Relaxed structures from a DFT study of a vacancy of O in SrTiO3 (I4/mcm); on the O site with 2 Ti at 1.96 Å and 4 Sr at 2.76 Å

They can include metastable forms, forms that only their symmetry keeps from distorting, and reference structures, such as a clean host or a free molecule. Many lattices were held, and may come from another functional. Learned potentials proposed many of the starting structures, and made any amorphous part.

A supercell with the defect (77 O, 26 Sr and 26 Ti atoms, charge +2), relaxed in r2SCAN:
129
Lattice="11.0356 -5.5178 0 8.2767 8.2767 3.913 -2.7588 2.759 11.7386" pbc="T T T"
O 9.723 -4.174 0.219
O 8.232 -2.663 1.945
O 5.589 -0.025 1.939
O 11.057 0 1.946
O 2.821 2.831 1.947
Sr 11.06 -2.659 1.951
Sr 2.878 0.015 1.957
Sr 8.289 0.02 1.952
Sr 5.535 2.771 1.959
O 9.719 -4.169 3.688
O 1.368 1.353 3.718
Ti 8.292 -2.755 3.85
O 4.156 -1.366 3.902
O 9.683 -1.378 3.918
O 12.434 -1.381 3.929
Ti 5.541 0.003 3.926
Ti 11.046 0.012 3.926
O 4.166 1.383 3.873
O 6.925 1.382 3.896
O 9.683 1.393 3.901
O 12.442 1.382 3.891
O 15.199 1.397 3.915
Ti 2.774 2.763 3.897
Ti 8.284 2.761 3.91
Ti 13.792 2.768 3.916
O 4.155 4.148 3.911
O 6.914 4.146 3.881
O 15.204 4.14 3.912
O 9.668 4.162 3.901
O 12.43 4.153 3.856
Ti 5.519 5.523 3.932
O 6.925 -1.383 3.972
Ti 11.041 5.527 3.976
O 6.959 6.934 4.058
O 9.641 6.95 4.106
O 8.374 -2.842 5.83
O 2.763 2.693 5.842
Sr 11.072 -2.704 5.884
Sr 2.818 0.013 5.911
O 5.516 0.039 5.866
Sr 8.292 0.024 5.856
O 11.057 0.028 5.868
Sr 13.799 0.003 5.872
Sr 5.521 2.759 5.871
O 8.29 2.762 5.858
Sr 11.045 2.757 5.884
O 13.772 2.778 5.865
Sr 16.474 2.756 5.859
Sr 8.276 5.434 5.866
O 5.505 5.48 5.856
O 11.125 5.46 5.862
Sr 13.808 5.521 5.875
O 6.954 6.944 7.635
O 9.637 6.949 7.602
Ti 8.294 -2.761 7.706
O 6.934 -1.392 7.739
O 9.671 -1.375 7.795
Ti 5.542 -0.004 7.828
Ti 11.041 0.006 7.834
O 1.4 1.377 7.821
O 6.927 1.378 7.834
O 9.684 1.393 7.835
O 15.195 1.391 7.805
Ti 2.774 2.762 7.836
Ti 8.283 2.77 7.832
Ti 13.792 2.768 7.841
O 1.399 4.139 7.793
O 4.159 4.144 7.811
O 6.917 4.15 7.822
O 15.204 4.142 7.801
O 9.669 4.161 7.812
Ti 5.526 5.529 7.807
Ti 11.034 5.534 7.832
O 4.176 1.378 7.875
O 12.433 1.381 7.862
O 12.425 4.156 7.874
Ti 8.292 8.287 7.98
O 5.584 5.582 9.746
O 8.292 -2.723 9.783
O 5.629 -0.099 9.79
O 11.018 -0.064 9.796
Sr 2.778 0.007 9.802
Sr 8.302 0.057 9.751
Sr 0.062 2.783 9.771
O 2.748 2.784 9.764
Sr 5.535 2.771 9.775
O 8.299 2.776 9.772
Sr 11.04 2.77 9.788
O 13.849 2.771 9.778
Sr 2.767 5.524 9.785
Sr 8.278 5.483 9.814
Sr 13.786 5.525 9.766
O 10.973 5.61 9.752
Sr 5.482 8.263 9.793
O 8.299 8.289 9.761
Ti 8.29 -2.746 11.565
Ti 5.535 0.003 11.734
O 1.397 1.393 11.727
O 4.173 1.374 11.653
O 6.927 1.375 11.714
O 9.676 1.38 11.714
O 12.434 1.395 11.713
Ti 2.782 2.763 11.735
Ti 8.286 2.766 11.742
Ti 13.798 2.769 11.738
O 4.174 4.146 11.691
O 6.922 4.149 11.72
O 9.677 4.149 11.722
O 15.208 4.149 11.736
O 12.429 4.16 11.684
Ti 5.53 5.525 11.737
O 4.157 6.906 11.739
O 6.921 6.921 11.736
O 12.436 6.907 11.723
O 6.926 9.673 11.745
Ti 11.048 0.009 11.762
O 1.412 4.147 11.754
Ti 11.029 5.533 11.751
O 9.66 6.922 11.781
Ti 8.278 8.295 11.849
O 9.65 -1.409 11.914
Sr 11.047 2.772 13.703
O 13.828 2.816 13.696
O 5.545 5.524 13.676
Sr 8.281 5.515 13.714
O 11.075 5.516 13.678
Sr 13.755 5.512 13.663
Sr 5.505 8.238 13.679
O 8.236 8.351 13.719
